Relaxed surfaces of Ta5Sb4 (I4/m)

Miller indices refer to the conventional cell with roughly a = 10.3 Å, c = 3.6 Å. A slab's termination, or an adsorbate's site, needn't be the most stable one. Unless it was free, the lattice is the bulk crystal's, which may come from another functional.

A (110) slab (8 Sb and 10 Ta atoms), relaxed in r2SCAN:
18
Lattice="3.5738 0 0 1.7869 7.2852 0 0 0 27.2472" pbc="T T F"
Sb 1.787 5.524 7.396
Ta 1.787 0.348 7.995
Sb 3.573 2.507 8.09
Ta 3.573 4.847 9.559
Ta 1.787 7.195 10.013
Ta 1.786 2.277 10.341
Sb 1.787 4.689 11.757
Ta 3.573 6.787 12.272
Sb 3.573 1.702 12.458
Sb 3.574 5.583 14.789
Ta 3.575 0.499 14.975
Sb 1.787 2.596 15.49
Ta 1.787 5.008 16.906
Ta 1.787 0.09 17.234
Ta 3.574 2.438 17.688
Sb 3.574 4.778 19.157
Ta 1.787 6.938 19.252
Sb 1.787 1.761 19.852

A (210) slab (20 Sb and 25 Ta atoms), relaxed in r2SCAN:
45
Lattice="3.5738 0 0 0 23.0377 0 0 0 29.0415" pbc="T T F"
Sb 0 16.043 7.2
Ta 1.787 13.86 7.885
Sb 0 11.592 8.012
Sb 1.787 8.751 9.539
Ta 1.787 15.838 9.488
Ta 0 13.735 10.083
Ta 0 6.677 10.182
Sb 1.787 4.484 10.285
Ta 1.787 11.41 10.29
Sb 0 16.283 11.69
Ta 0 9.183 11.778
Sb 0 1.81 11.879
Ta 1.787 6.86 12.251
Ta 1.787 14.117 12.335
Sb 0 11.929 12.446
Ta 1.787 22.779 12.493
Ta 0 4.495 12.555
Sb 0 20.592 12.64
Sb 1.787 9.32 13.966
Ta 1.787 2.32 14.09
Sb 1.787 18.004 14.342
Ta 0 0 14.521
Ta 0 7.188 14.545
Ta 0 15.85 14.497
Sb 1.787 5.033 14.699
Ta 1.787 20.718 14.951
Sb 1.787 13.717 15.075
Sb 0 2.446 16.402
Ta 1.787 0.259 16.549
Ta 0 18.543 16.486
Sb 0 11.109 16.595
Ta 1.787 8.921 16.707
Ta 1.787 16.178 16.79
Sb 0 21.227 17.163
Ta 0 13.854 17.263
Sb 0 6.754 17.351
Ta 1.787 11.628 18.752
Sb 1.787 18.554 18.756
Ta 0 16.361 18.86
Ta 0 9.302 18.959
Sb 1.787 14.286 19.502
Ta 1.787 7.2 19.553
Sb 0 11.446 21.03
Ta 1.787 9.177 21.156
Sb 0 6.995 21.842

A (120) slab (20 Sb and 25 Ta atoms), relaxed in r2SCAN:
45
Lattice="3.5738 0 0 0 23.0377 0 0 0 30.0259" pbc="T T F"
Sb 0 22.229 6.95
Ta 1.787 0.896 8.482
Ta 1.787 21.444 9.096
Sb 0 2.936 9.438
Sb 1.787 6.148 9.749
Ta 0 0.096 10.493
Ta 0 7.941 10.998
Sb 0 20.174 10.985
Ta 1.787 2.139 11.553
Ta 0 4.801 11.552
Sb 1.787 9.943 11.797
Sb 0 12.977 12.046
Ta 1.787 21.884 12.456
Ta 1.787 6.906 12.781
Ta 1.787 14.823 13.229
Sb 0 0.871 13.358
Sb 1.787 3.989 13.599
Ta 0 9.04 13.871
Ta 1.787 11.699 13.961
Sb 0 16.838 13.982
Sb 1.787 19.832 14.324
Ta 0 5.792 14.776
Ta 0 13.823 15.013
Ta 0 21.853 15.25
Sb 1.787 7.813 15.702
Sb 0 10.808 16.044
Ta 1.787 15.946 16.065
Ta 0 18.605 16.155
Sb 1.787 0.618 16.427
Sb 0 3.737 16.667
Ta 1.787 12.822 16.797
Ta 1.787 20.739 17.245
Ta 1.787 5.761 17.57
Sb 0 14.669 17.979
Sb 1.787 17.703 18.229
Ta 1.787 2.468 18.473
Ta 0 22.844 18.473
Sb 0 7.472 19.041
Ta 0 19.704 19.027
Ta 0 4.512 19.533
Sb 1.787 21.497 20.276
Sb 0 1.672 20.588
Ta 1.787 6.201 20.93
Ta 1.787 3.711 21.544
Sb 0 5.416 23.076
